Relaxed structures: P4/nmm SrTiN2(001) on P-43m Cu3VSe4(100)

4 cells of SrTiN2(001) on 2 of Cu3VSe4(100), with [010] along [011]; the film is strained by +1.2% and +1.2% in the plane and −0.7% along its normal. The learned potential PET-MAD placed the film on the substrate, for up to three pairs of terminations. DFT then relaxed up to 6 Å on each side of the interface, with the rest of the substrate held and the rest of the film rigid, and the same atoms of each slab alone.

The interface (24 Cu, 48 N, 32 Se, 24 Sr, 24 Ti and 8 V atoms), relaxed in r2SCAN+rVV10:
160
Lattice="5.5464 5.5464 0 -5.5464 5.5464 0 0 0 57.6" pbc="T T F"
Cu 2.764 2.769 6.85
Se -1.466 4.08 7.942
Se 1.457 7.002 7.94
Se 1.376 1.379 7.997
Se -1.387 9.703 7.997
Cu -0.022 2.81 9.333
Cu -2.738 5.523 9.33
Cu 2.727 5.563 9.332
Cu 0.015 8.27 9.331
V 2.77 8.315 9.305
V 2.768 2.768 9.392
Se 1.412 4.126 10.708
Se -1.422 6.956 10.707
Se 4.125 6.958 10.687
Se 1.412 9.669 10.686
Cu -2.773 2.773 12.114
Cu 2.773 2.773 12.114
Se 1.415 1.415 13.529
Se -1.415 4.131 13.529
Se 4.131 4.131 13.529
Se 1.415 6.962 13.529
V -2.773 2.773 14.887
Cu 0 2.773 14.887
V 2.773 2.773 14.887
Cu -2.773 5.546 14.887
Cu 2.773 5.546 14.887
Cu 0 8.32 14.887
Se -1.415 1.415 16.245
Se -4.131 4.131 16.245
Se 1.415 4.131 16.245
Se -1.415 6.962 16.245
Cu -2.773 2.773 17.66
Cu 2.773 2.773 17.66
Se 1.415 1.415 19.076
Se -1.415 4.131 19.076
Se 4.131 4.131 19.076
Se 1.415 6.962 19.076
V -2.773 2.773 20.434
Cu 0 2.773 20.434
V 2.773 2.773 20.434
Cu -2.773 5.546 20.434
Cu 2.773 5.546 20.434
Cu 0 8.32 20.434
Se -1.415 1.415 21.792
Se -4.131 4.131 21.792
Se 1.415 4.131 21.792
Se -1.415 6.962 21.792
Cu -2.77 2.777 23.184
Cu 2.776 2.777 23.202
Se 1.416 1.425 24.621
Se -1.41 4.143 24.589
Se 4.13 4.139 24.618
Se 1.413 6.966 24.591
V -2.773 2.784 25.925
Cu 0.021 2.827 25.961
V 2.774 2.783 25.981
Cu 2.733 5.536 25.961
Cu -2.727 5.577 25.958
Cu -0.02 8.287 25.958
Se -1.409 1.421 27.296
Se -4.14 4.151 27.29
Se 1.461 4.097 27.371
Se -1.457 7.016 27.37
Cu -2.777 2.788 28.592
Sr 0.087 2.795 30.241
Sr 2.763 5.471 30.243
Sr -2.775 5.659 30.239
Sr -0.099 8.335 30.241
N -2.781 2.791 30.418
N -0.008 0.018 30.467
N 2.766 2.791 30.505
N -0.009 5.564 30.476
Ti -0.008 0.018 32.262
Ti -2.781 2.791 32.262
Ti 2.765 2.791 32.302
Ti -0.008 5.564 32.267
N -1.406 1.415 32.927
N 1.374 1.401 32.935
N -4.158 4.167 32.926
N -1.408 4.165 32.914
N 1.375 4.181 32.94
N 4.155 4.181 32.934
N -1.392 6.948 32.941
N 1.391 6.964 32.913
Ti -0.012 2.79 33.57
Ti -2.783 5.561 33.57
Ti 2.766 5.568 33.57
Ti -0.005 8.339 33.57
N -0.009 2.79 35.389
N -2.782 5.564 35.389
N 2.765 5.564 35.389
N -0.009 8.337 35.389
Sr -0.009 0.02 35.482
Sr -2.782 2.793 35.482
Sr 2.764 2.793 35.482
Sr -0.009 5.566 35.482
Sr -0.009 2.793 37.971
Sr -2.783 5.566 37.971
Sr 2.764 5.566 37.971
Sr -0.009 8.339 37.971
N -0.008 0.017 38.065
N -2.782 2.79 38.065
N 2.765 2.79 38.065
N -0.008 5.563 38.065
Ti -0.01 0.017 39.889
Ti -2.783 2.79 39.889
Ti 2.764 2.79 39.889
Ti -0.01 5.564 39.889
N -1.396 1.403 40.547
N 1.377 1.404 40.546
N -4.169 4.176 40.547
N -1.396 4.177 40.546
N 1.377 4.176 40.547
N 4.151 4.177 40.546
N -1.396 6.95 40.547
N 1.377 6.95 40.546
Ti -0.01 2.792 41.202
Ti -2.783 5.565 41.202
Ti 2.764 5.565 41.202
Ti -0.01 8.338 41.202
N -0.009 2.79 43.026
N -2.782 5.564 43.026
N 2.765 5.564 43.026
N -0.009 8.337 43.026
Sr -0.009 0.02 43.119
Sr -2.782 2.793 43.119
Sr 2.764 2.793 43.119
Sr -0.009 5.566 43.119
Sr -0.009 2.793 45.609
Sr -2.783 5.566 45.609
Sr 2.764 5.566 45.609
Sr -0.009 8.339 45.609
N -0.008 0.017 45.702
N -2.782 2.79 45.702
N 2.765 2.79 45.702
N -0.008 5.563 45.702
Ti -0.009 0.019 47.525
Ti -2.782 2.792 47.525
Ti 2.764 2.792 47.525
Ti -0.009 5.566 47.525
N -1.398 1.406 48.172
N 1.375 1.405 48.174
N -4.171 4.18 48.172
N -1.398 4.178 48.174
N 1.375 4.18 48.172
N 4.148 4.178 48.174
N -1.398 6.953 48.172
N 1.375 6.952 48.174
Ti -0.006 2.795 48.823
Ti -2.779 5.569 48.823
Ti 2.767 5.569 48.823
Ti -0.006 8.342 48.823
N -0.003 2.792 50.633
N -2.777 5.566 50.633
N 2.77 5.566 50.633
N -0.003 8.339 50.633
Sr -0.001 0.027 50.765
Sr -2.774 2.8 50.765
Sr 2.773 2.8 50.765
Sr -0.001 5.573 50.765

The strained slab of P4/nmm SrTiN2(001) alone (48 N, 24 Sr and 24 Ti atoms), relaxed in r2SCAN+rVV10:
96
Lattice="5.5464 5.5464 0 -5.5464 5.5464 0 0 0 33.6" pbc="T T F"
Sr -0.01 2.794 6.607
Sr -2.783 5.567 6.608
Sr 2.76 5.57 6.608
Sr -0.013 8.344 6.608
N -0.013 0.02 6.713
N -2.786 2.793 6.713
N 2.761 2.793 6.713
N -0.013 5.567 6.713
Ti -0.012 0.021 8.518
Ti -2.786 2.794 8.518
Ti 2.761 2.794 8.518
Ti -0.012 5.567 8.518
N -1.399 1.407 9.173
N 1.374 1.408 9.174
N -4.172 4.181 9.173
N -1.399 4.181 9.174
N 1.374 4.181 9.173
N 4.147 4.181 9.174
N -1.399 6.954 9.173
N 1.374 6.954 9.173
Ti -0.013 2.795 9.83
Ti -2.786 5.568 9.83
Ti 2.761 5.568 9.83
Ti -0.013 8.341 9.83
N -0.012 2.795 11.646
N -2.785 5.568 11.646
N 2.761 5.568 11.646
N -0.012 8.341 11.646
Sr -0.012 0.024 11.739
Sr -2.786 2.797 11.739
Sr 2.761 2.797 11.739
Sr -0.012 5.57 11.739
Sr -0.013 2.797 14.228
Sr -2.786 5.57 14.228
Sr 2.76 5.57 14.228
Sr -0.013 8.344 14.228
N -0.012 0.021 14.322
N -2.785 2.794 14.322
N 2.761 2.794 14.322
N -0.012 5.567 14.322
Ti -0.013 0.022 16.146
Ti -2.787 2.795 16.146
Ti 2.76 2.795 16.146
Ti -0.013 5.568 16.146
N -1.399 1.407 16.804
N 1.374 1.408 16.803
N -4.173 4.181 16.804
N -1.399 4.181 16.803
N 1.374 4.181 16.804
N 4.147 4.181 16.803
N -1.399 6.954 16.804
N 1.374 6.954 16.803
Ti -0.013 2.796 17.459
Ti -2.786 5.569 17.459
Ti 2.76 5.569 17.459
Ti -0.013 8.342 17.459
N -0.012 2.795 19.283
N -2.785 5.568 19.283
N 2.761 5.568 19.283
N -0.012 8.341 19.283
Sr -0.012 0.024 19.376
Sr -2.786 2.797 19.376
Sr 2.761 2.797 19.376
Sr -0.012 5.57 19.376
Sr -0.013 2.797 21.866
Sr -2.786 5.57 21.866
Sr 2.76 5.57 21.866
Sr -0.013 8.344 21.866
N -0.012 0.021 21.959
N -2.785 2.794 21.959
N 2.761 2.794 21.959
N -0.012 5.567 21.959
Ti -0.013 0.023 23.782
Ti -2.786 2.797 23.782
Ti 2.761 2.797 23.782
Ti -0.013 5.57 23.782
N -1.402 1.411 24.43
N 1.371 1.409 24.431
N -4.175 4.184 24.43
N -1.402 4.183 24.431
N 1.372 4.184 24.43
N 4.145 4.183 24.431
N -1.402 6.957 24.43
N 1.372 6.956 24.431
Ti -0.01 2.8 25.08
Ti -2.783 5.573 25.08
Ti 2.764 5.573 25.08
Ti -0.01 8.346 25.08
N -0.007 2.797 26.89
N -2.78 5.57 26.89
N 2.766 5.57 26.89
N -0.007 8.343 26.89
Sr -0.004 0.031 27.021
Sr -2.777 2.804 27.021
Sr 2.769 2.804 27.021
Sr -0.004 5.578 27.021
